Relaxed structures: amorphous Sb52S39Te9

A learned potential made each cell by melting and quenching, and DFT then relaxed it at 0 K.

A cell of the glass, with its volume free (39 S, 52 Sb and 9 Te atoms), relaxed in r2SCAN+rVV10:
100
Lattice="14.3854 0 0 0 14.3854 0 0 0 14.3854" pbc="T T T"
S 9.176 3.293 0.434
S 14.077 7.6 0.401
Sb 12.65 5.64 0.653
Sb 7.082 4.616 0.845
Sb 11.803 14.056 1.097
S 1.038 12.336 1.245
Sb 2.178 0.261 1.307
Te 5.182 2.416 1.27
Sb 11.224 9.618 1.363
S 8.601 7.339 1.643
S 4.914 6.919 1.652
Sb 0.289 3.763 1.779
S 2.114 5.448 1.845
Sb 6.536 8.741 1.919
Te 4.691 13.167 1.861
Sb 2.902 10.87 2.032
S 12.133 1.852 2.326
Sb 1.126 7.6 2.417
Te 9.197 11.225 2.56
S 11.754 6.331 2.818
Sb 9.982 2.964 2.864
S 13.037 10.312 2.95
Sb 13.545 12.706 3.148
Sb 8.553 0.518 3.644
S 7.436 4.351 3.611
S 1.502 0.522 3.706
Sb 4.906 5.839 3.954
Sb 8.723 6.417 3.955
S 14.097 4.094 4.175
Sb 2.711 2.614 4.413
Sb 13.622 6.479 4.425
S 2.345 10.921 4.453
S 6.637 7.468 4.795
Sb 4.075 13.562 4.769
Sb 10.946 13.745 4.761
S 4.896 1.502 4.968
S 3.257 7.468 4.987
Sb 4.476 9.64 4.978
Sb 9.135 10.082 5.125
S 6.319 12.473 5.094
Sb 11.815 9.256 5.838
Sb 12.234 1.538 6.133
Sb 8.027 2.012 6.053
S 10.279 3.086 6.136
S 1.921 5.047 6.513
S 5.379 4.661 6.718
S 0.738 8.425 6.85
Sb 13.338 11.658 6.933
Sb 1.406 2.565 7.014
Sb 9.854 12.314 6.963
Te 1.546 13.748 7.187
S 4.352 9.861 7.411
Sb 5.874 13.085 7.513
Sb 3.721 6.233 7.723
Te 12.29 5.687 7.863
Sb 7.489 5.119 7.988
Sb 10.4 7.891 7.986
Sb 6.761 10.369 7.964
Sb 8.339 0.062 8.146
Sb 1.166 10.431 8.386
Sb 3.753 2.044 8.534
Sb 0.581 6.915 8.73
S 6.433 7.173 8.838
Sb 11.663 0.956 8.903
Sb 12.122 12.426 9.415
S 6.938 3.227 9.491
S 11.414 9.244 9.727
Sb 10.762 4.318 9.86
Sb 2.218 14.239 9.88
Sb 14.114 2.05 10.033
S 4.183 12.655 9.95
Te 3.638 4.473 10.077
S 0.56 8.85 10.243
S 6.79 10.399 10.407
S 9.673 6.241 11.025
Sb 0.154 11.973 11.013
S 4.226 7.986 11.181
Sb 6.714 8.001 11.219
S 13.827 5.77 11.453
Sb 8.113 3.248 11.68
Sb 12.666 3.629 11.943
Sb 11.185 8.018 11.918
Sb 13.387 14.35 11.957
Sb 1.807 5.565 12.125
S 6.893 1.039 12.182
Sb 9.837 11.682 12.202
Sb 4.818 12.492 12.32
Te 10.458 0.461 12.548
S 6.463 4.74 12.669
S 3.377 0.066 12.895
Sb 4.58 2.315 12.877
S 9.294 9.206 12.899
S 2.911 11.042 13.025
Te 1.53 3.046 13.157
Sb 3.742 8.745 13.453
Te 12.285 11.28 13.682
S 6.078 9.423 13.884
S 8.12 12.249 13.885
Sb 8.159 0.299 14.28
S 13.908 0.537 14.294

A cell of the glass, with its volume free (39 S, 52 Sb and 9 Te atoms), relaxed in r2SCAN+rVV10:
100
Lattice="14.4184 0 0 0 14.4184 0 0 0 14.4184" pbc="T T T"
Sb 10.102 1.083 0.107
Sb 14.087 14.064 0.443
S 4.348 2.965 0.572
S 10.767 13.181 0.715
Sb 2.509 8.292 0.883
S 2.772 5.9 1.082
Te 13.198 5.048 1.16
Sb 9.507 7.793 1.308
Sb 13.882 10.302 1.427
Sb 1.992 2.52 1.476
Sb 6.759 14.126 1.615
Te 1.662 12.172 1.742
Sb 6.893 4.911 1.813
S 8.294 10.786 1.855
Sb 5.856 10.996 1.861
S 9.245 5.517 2.221
S 13.911 1.036 2.408
S 10.153 1.864 2.439
Sb 6.005 7.961 2.487
S 0.556 8.404 2.502
Sb 9.205 12.981 2.643
Sb 7.684 2.137 2.803
Sb 3.562 0.561 2.932
S 12.336 10.951 3.208
S 4.697 2.715 3.747
S 4.096 7.355 3.939
Sb 14.251 13.371 4.201
S 9.676 8.715 4.528
Sb 2.861 9.393 4.809
S 5.755 11.379 4.985
Sb 7.351 7.982 5.081
Sb 13.864 2.467 5.193
S 1.602 4.644 5.261
Sb 8.853 5.54 5.253
Te 2.119 0.295 5.365
Sb 9.009 1.908 5.424
S 12.538 0.375 5.532
S 12.056 4.235 5.529
Sb 12.971 10.011 5.467
Sb 9.131 10.916 5.52
Sb 0.022 6.524 5.629
Sb 5.861 13.823 5.556
S 0.367 11.481 6.037
Sb 4.682 2.513 6.193
S 8.254 14.116 6.189
S 11.338 11.592 6.389
S 1.731 8.086 6.565
Sb 7.248 3.63 6.831
Sb 4.824 9.988 6.853
Sb 3.295 4.955 7.019
Te 10.157 6.697 7.603
S 8.204 10.094 7.61
S 14.314 2.53 7.656
Sb 3.287 12.26 7.879
S 5.447 13.454 7.919
Sb 12.191 4.452 7.986
S 13.989 6.163 8.015
S 6.294 6.362 8.144
Sb 13.188 0.342 8.331
S 10.975 1.378 8.538
Te 3.49 1.392 9.35
Sb 9.141 14.041 9.315
Sb 4.303 7.325 9.401
S 12.924 9.39 9.367
Sb 11.892 11.646 9.394
Sb 2.032 3.812 9.468
Sb 7.222 2.014 9.634
Sb 8.212 6.209 9.663
Sb 9.627 9.818 9.828
Sb 0.875 9.947 9.755
S 8.925 3.812 9.942
Te 7.504 11.54 10.343
S 3.669 11.84 10.278
S 13.73 0.972 10.789
S 1.64 7.832 10.799
S 5.646 8.754 10.856
Sb 2.174 13.679 10.981
Te 3.989 5.137 11.188
Sb 11.773 2.233 11.488
S 12.916 4.513 11.475
S 9.863 13.986 11.756
S 6.102 13.774 12.023
Sb 10.967 5.898 12.083
Sb 12.275 12.298 12.203
Te 0.523 11.171 12.304
Sb 6.994 1.633 12.526
Sb 4.212 2.3 12.595
Te 10.528 10.127 12.866
Sb 8.273 12.28 12.94
Sb 0.57 7.883 13.054
Sb 8.121 7.573 13.183
Sb 7.494 4.744 13.314
Sb 5.318 8.31 13.267
Sb 3.831 13.982 13.359
S 9.889 4.216 13.56
S 5.628 10.71 13.753
S 1.457 1.087 13.891
S 12.402 1.746 13.891
Sb 1.071 5.058 13.876
Sb 12.112 7.329 14.376

A cell of the glass, with its volume free (39 S, 52 Sb and 9 Te atoms), relaxed in r2SCAN+rVV10:
100
Lattice="14.3262 0 0 0 14.3262 0 0 0 14.3262" pbc="T T T"
Te 2.425 9.631 0.29
S 7.741 11.171 0.632
Sb 6.974 7.421 0.842
S 10.124 2.361 0.904
S 9.926 7.974 1.196
Sb 2.471 4.136 1.315
Sb 14.11 8.019 1.366
Te 11.185 12.866 1.358
Sb 4.911 0.993 1.704
S 4.886 3.437 1.811
Sb 11.583 6.206 1.765
Sb 7.969 3.476 2.155
Sb 14.324 0.633 2.313
S 7.31 0.969 2.287
S 2.414 6.217 2.613
Sb 1.206 12.403 2.626
Sb 9.087 11.503 2.699
S 13.626 3.898 2.784
Sb 12.897 10.485 2.923
S 5.122 11.769 2.868
Sb 5.346 9.276 2.957
Sb 10.472 8.925 3.432
Te 6.911 6.131 3.456
Sb 1.434 2.719 3.618
Sb 11.896 0.66 3.96
S 3.929 0.885 4.023
S 9.612 3.291 4.057
Sb 6.93 12.936 4.267
Sb 10.397 5.655 4.424
Sb 3.096 12.942 4.709
Sb 3.563 5.835 4.78
Te 13.799 8.42 4.986
Sb 3.356 8.71 5.002
Sb 7.388 8.933 4.965
Sb 13.034 4.439 5.084
Sb 12.866 12.382 5.244
S 9.246 0.021 5.529
S 10.687 11.211 5.684
S 12.564 2.173 5.894
S 6.667 2.742 5.877
S 1.197 14.126 5.948
S 7.02 11.252 6.036
Sb 1.197 6.138 6.61
Sb 8.945 2.145 6.716
Sb 0.379 10.337 7.007
Sb 4.676 1.909 7.056
Sb 5.343 8.64 7.11
Sb 7.838 5.703 7.174
S 5.414 6.144 7.231
S 5.621 13.901 7.421
Sb 9.613 12.648 7.483
Sb 12.27 9.033 7.554
S 8.571 7.958 7.828
S 11.801 13.871 7.781
Te 1.357 3.687 8.035
Sb 3.977 12.207 8.252
Sb 1.708 14.05 8.326
Sb 11.488 5.592 8.388
Te 2.437 7.752 8.714
S 8.652 0.848 8.92
S 13.338 7.125 8.916
S 0.435 12.058 9.222
S 5.355 2.643 9.321
Sb 3.441 5.067 9.447
S 7.014 10.776 9.776
S 12.067 3.785 9.945
Te 10.904 10.763 9.868
Sb 6.446 0.5 10.016
Sb 7.98 4.912 10.026
Sb 9.714 7.244 9.977
Sb 12.564 13.045 9.979
S 5.985 6.083 10.864
S 0.127 1.578 10.982
Te 3.707 12.852 11.039
Sb 9.746 2.497 11.309
Sb 8.026 12.364 11.371
Sb 2.474 1.954 11.475
Sb 13.613 5.013 11.548
Sb 5.745 9.531 11.494
S 2.621 4.484 11.772
Sb 13.336 8.852 11.816
S 11.953 6.781 12.155
S 10.851 0.439 12.318
Sb 1.79 7.898 12.426
Te 7.128 1.955 12.505
S 7.852 8.618 12.463
Sb 5.493 4.871 13.021
Sb 5.649 11.996 13.029
Sb 9.345 10.45 13.169
S 14.209 12.624 13.344
Sb 13.887 0.841 13.432
S 12.991 3.657 13.511
Sb 10.548 4.215 13.606
S 2.008 1.383 13.866
S 7.805 5.332 13.968
S 0.701 6.353 13.961
S 4.72 6.953 14.082
S 12.86 9.474 14.121
Sb 9.239 0.209 14.185
Sb 2.16 12.45 14.164

A cell of the glass, with its volume free (39 S, 52 Sb and 9 Te atoms), relaxed in r2SCAN+rVV10:
100
Lattice="14.4149 0 0 0 14.4149 0 0 0 14.4149" pbc="T T T"
Te 6.49 6.141 0.006
Sb 1.26 13.531 0.131
S 6.199 9.908 0.288
Sb 2.453 5.086 0.385
S 9.177 11.401 1.055
Sb 10.755 2.236 1.291
Sb 4.606 3.659 1.721
Te 3.867 0.906 1.906
S 11.549 8.831 2.15
S 9.294 3.933 2.339
Sb 13.101 5.406 2.305
Sb 10.4 6.546 2.419
S 5.727 12.23 2.456
Te 4.201 8.149 2.736
S 0.504 9.468 2.673
Sb 7.428 10.51 2.656
S 7.957 0.669 2.935
Sb 2.66 10.636 2.937
Sb 1.848 6.402 2.956
S 0.206 13.654 3.092
Sb 10.034 13.695 3.107
S 12.985 3.304 3.561
Sb 1.646 1.192 3.765
S 12.005 11.573 4.121
Te 3.303 4.284 4.171
Sb 6.593 13.547 4.404
Sb 13.285 9.502 4.577
S 8.636 12.114 4.582
Sb 9.594 3.46 4.757
S 11.317 0.455 4.887
S 7.346 4.514 4.946
Sb 13.312 13.323 5.23
Sb 5.932 2.578 5.411
S 14.207 6.027 5.392
S 10.715 5.491 5.461
S 5.645 10.695 5.613
Te 3.104 14.256 5.748
Sb 2.737 10.487 5.901
Sb 13.03 3.97 6.041
S 2.539 7.99 6.035
S 0.2 10.843 6.17
S 1.066 3.133 6.618
S 7.884 8.037 6.695
Sb 5.85 6.14 6.936
Te 7.734 0.934 6.968
S 4.63 3.718 7.304
S 11.062 9.208 7.337
Sb 0.214 7.236 7.484
Sb 1.014 0.974 7.731
Sb 6.211 9.702 7.711
Sb 10.511 1.327 7.933
S 11.157 13.304 7.944
Sb 10.433 5.129 8.469
Sb 3.867 7.618 8.598
S 7.289 5.262 8.737
S 12.92 5.476 8.681
Sb 9.468 7.943 8.712
Sb 5.237 13.664 8.832
Sb 1.893 5.481 9.063
Sb 12.581 10.052 9.129
Te 8.107 11.461 9.111
Te 3.678 11.306 9.222
Sb 5.855 2.96 9.335
Sb 3.346 1.284 9.45
Sb 13.391 2.124 9.903
S 9.359 1.328 10.076
Sb 0.996 12.879 10.112
Sb 10.862 12.334 10.187
S 5.309 7.8 10.734
S 11.719 8.442 10.795
S 1.165 6.974 10.947
S 10.063 4.941 11.001
S 6.216 14.032 11.085
Sb 13.048 14.024 11.216
Sb 6.856 6.016 11.321
Sb 4.444 4.441 11.397
Te 0.807 10.408 11.362
Sb 13.221 6.524 11.525
Sb 10.718 2.674 11.648
Sb 7.045 11.067 11.758
Sb 4.09 10.385 11.936
Sb 2.253 0.338 12.019
Sb 0.843 2.907 11.976
S 8.45 9.03 12.015
S 5.445 2.86 13.005
Sb 4.93 0.37 13.129
S 9.607 13.993 13.191
S 3.891 12.16 13.52
Sb 8.722 1.838 13.72
S 13.771 7.749 13.725
Sb 13.044 0.1 14.102
Sb 11.668 8.98 14.116
Sb 7.679 12.818 14.121
S 14.221 2.339 14.18
Sb 12.14 4.309 14.219
Sb 0.643 10.8 14.174
S 12.674 11.304 14.238
Sb 4.029 7.51 14.339
S 10.293 6.137 14.374
Sb 8.162 8.509 14.386

A cell of the glass, with its volume free (39 S, 52 Sb and 9 Te atoms), relaxed in r2SCAN+rVV10:
100
Lattice="14.3508 0 0 0 14.3508 0 0 0 14.3508" pbc="T T T"
Sb 13.748 12.968 0.061
Sb 11.581 9.459 0.291
Sb 2.508 14.286 0.311
Sb 6.437 12.661 0.378
Sb 12.455 4.013 0.533
S 10.109 4.914 0.541
S 14.064 9.746 0.49
Sb 4.493 8.495 0.624
Sb 11.141 12.262 1.101
Sb 6.268 6.268 1.516
S 3.283 4.595 1.693
S 8.248 7.75 1.714
S 5.544 10.409 1.94
Sb 3.166 11.364 2.025
Te 7.025 2.37 2.066
Sb 1.551 6.309 2.264
S 11.74 8.229 2.505
S 3.79 13.679 2.461
Sb 10.098 6.415 2.688
S 3.165 8.149 2.723
Sb 8.115 13.36 2.668
S 13.034 4.648 2.84
S 10.688 1.506 2.874
Te 14.033 0.263 3.325
Sb 8.904 10.674 3.404
Sb 9.112 3.167 3.804
Sb 11.536 11.743 3.916
Sb 0.227 3.033 4.032
Sb 0.265 11.03 4.089
Sb 5.474 6.969 4.203
S 1.716 5.72 4.687
S 0.164 8.615 4.665
Sb 11.598 0.198 4.773
Sb 3.931 4.605 4.826
Sb 6.504 13.154 5.019
S 7.4 5.606 5.097
Te 5.284 1.383 5.196
Te 3.089 10.961 5.206
Sb 9.055 7.414 5.421
S 12.905 3.232 5.802
Sb 12.508 7.226 5.801
Sb 7.28 9.774 5.766
Sb 2.407 13.63 6.03
S 8.521 14.107 6.186
Sb 7.823 2.121 6.323
S 11.463 9.389 6.274
Sb 14.092 12.558 6.465
S 1.812 2.499 6.619
Sb 1.465 8.402 6.868
S 4.291 5.064 7.209
S 10.203 6.098 7.152
S 13.972 6.865 7.714
S 8.557 10.464 7.724
Sb 14.187 3.15 7.969
Sb 10.908 12.527 8.075
Sb 3.745 2.846 8.16
Sb 4.927 10.497 8.171
Te 10.602 2.231 8.351
Sb 0.374 10.611 8.43
S 2.949 13.56 8.429
Te 6.497 7.226 8.539
S 14.26 0.73 8.562
Sb 5.431 13.264 8.637
Sb 11.897 9.818 8.713
Sb 8.876 5.883 9.382
Sb 12.185 0.176 9.709
Sb 7.207 9.673 9.745
S 2.395 8.036 9.781
Sb 8.7 13.032 9.881
Te 6.725 2.728 10.249
Te 2.229 4.006 10.241
S 9.802 7.871 10.414
Sb 3.219 10.344 10.479
Sb 9.195 1.464 10.68
Sb 4.097 6.832 11.08
S 5.044 13.026 11.096
Sb 3.936 0.879 11.339
S 13.247 8.19 11.437
S 11.532 4.896 11.462
Sb 13.554 11.972 11.678
S 4.994 9.062 11.784
S 11.417 10.763 11.812
Sb 13.82 5.839 11.891
S 1.593 14.308 11.905
Sb 0.041 1.886 12.045
S 7.858 5.923 12.255
Sb 9.855 12.694 12.525
Sb 0.63 9.551 12.551
Sb 10.245 6.679 12.656
Sb 6.846 3.781 12.938
S 7.728 0.114 13.24
S 2.505 6.624 13.158
Te 8.098 10.703 13.491
S 12.783 0.775 13.592
Sb 3.142 4.238 13.555
S 4.491 1.2 13.711
S 3.011 12.011 13.872
S 0.991 3.089 14.034
Sb 8.876 2.088 14.241
S 13.329 6.234 14.249

A cell of the glass, with its volume free (39 S, 52 Sb and 9 Te atoms), relaxed in r2SCAN+rVV10:
100
Lattice="14.4159 0 0 0 14.4159 0 0 0 14.4159" pbc="T T T"
S 11.044 2.491 0.066
S 4.925 10.97 0.116
Sb 1.702 5.456 0.269
S 2.226 8.546 0.394
S 8.044 8.143 0.614
S 1.131 3.02 0.705
S 0.925 12.949 1.242
Sb 4.918 14.083 1.306
Te 11.682 8.182 1.388
S 7.964 1.069 1.489
S 11.27 13.768 1.54
S 3.805 5.491 1.563
S 4.644 2.093 1.798
Sb 13 4.457 1.789
Sb 9.359 9.862 1.866
Sb 10.275 1.501 2.236
S 0.389 6.167 2.3
Sb 2.558 11.551 2.637
S 9.321 5.124 2.768
Sb 1.686 2.404 3.035
Sb 6.724 2.659 3.016
S 7.282 12.029 3.05
S 3.759 13.516 3.414
Sb 11.373 6.188 3.543
Sb 7.397 6.545 3.63
Te 4.783 8.943 3.645
Sb 2.594 5.174 3.715
Sb 13.699 9.839 3.817
Te 13.39 2.768 4.025
S 11.646 11.223 4.221
Sb 8.688 13.683 4.274
S 14.406 13.659 4.319
Sb 9.008 8.741 4.499
S 4.725 4.187 4.813
Sb 6.784 10.602 5.064
Sb 6.418 0.77 5.224
Sb 1.11 11.636 5.178
S 13.14 8.413 5.71
Sb 12.395 13.734 5.684
S 2.754 1.568 5.856
Te 9.997 2.518 5.859
S 7.258 5.774 6.008
Sb 4.382 7.566 6.1
S 2.231 8.773 6.244
Sb 11.36 10.141 6.503
Te 1.065 4.794 6.595
Te 8.968 12.226 6.667
Sb 3.706 3.564 6.935
Te 4.479 12.725 7.093
S 13.535 1.06 7.297
Sb 7.614 2.404 7.335
S 12.943 11.969 7.357
Sb 1.739 14.343 7.446
Sb 11.827 3.816 7.543
Sb 8.587 7.043 7.665
S 5.715 9.064 7.689
S 10.819 6.04 7.815
Sb 0.965 7.392 7.833
Sb 4.03 10.512 8.853
Sb 8.375 0.191 9.048
S 3.059 6.926 9.063
Sb 12.283 0.405 9.349
Sb 5.548 14.179 9.348
Sb 6.549 5.819 9.419
Sb 0.509 3.565 9.498
S 11.787 9.18 9.464
S 11.215 2.652 9.694
Sb 0.187 10.579 9.741
Sb 2.474 1.481 9.757
Sb 7.985 9.911 9.917
S 1.683 12.577 10.097
Sb 11.052 11.394 10.178
S 13.261 6.153 10.329
S 4.292 4.101 10.787
Sb 5.908 11.703 10.819
Sb 2.229 5.483 10.883
Sb 0.329 0.153 11.138
Sb 8.123 4.344 11.375
S 1.138 8.965 11.354
S 13.175 11.732 11.393
Sb 6.92 7.744 11.538
Sb 8.112 1.454 11.672
S 10.247 7.169 11.936
Sb 12.604 8.013 11.858
S 4.535 8.407 11.872
S 14.333 3.04 11.984
Sb 12.322 4.515 11.981
S 10.932 14.004 12.232
Te 9.446 10.532 12.393
Te 5.435 0.953 12.506
Sb 3.359 11.714 12.714
Sb 8.753 13.211 13.138
Sb 4.565 3.554 13.181
S 6.759 4.665 13.408
Sb 0.971 10.205 13.514
S 13.175 6.116 13.698
Sb 12.396 0.456 14.087
Sb 2.431 14.093 14.113
Sb 9.844 6.527 14.304
Sb 4.686 8.542 14.349
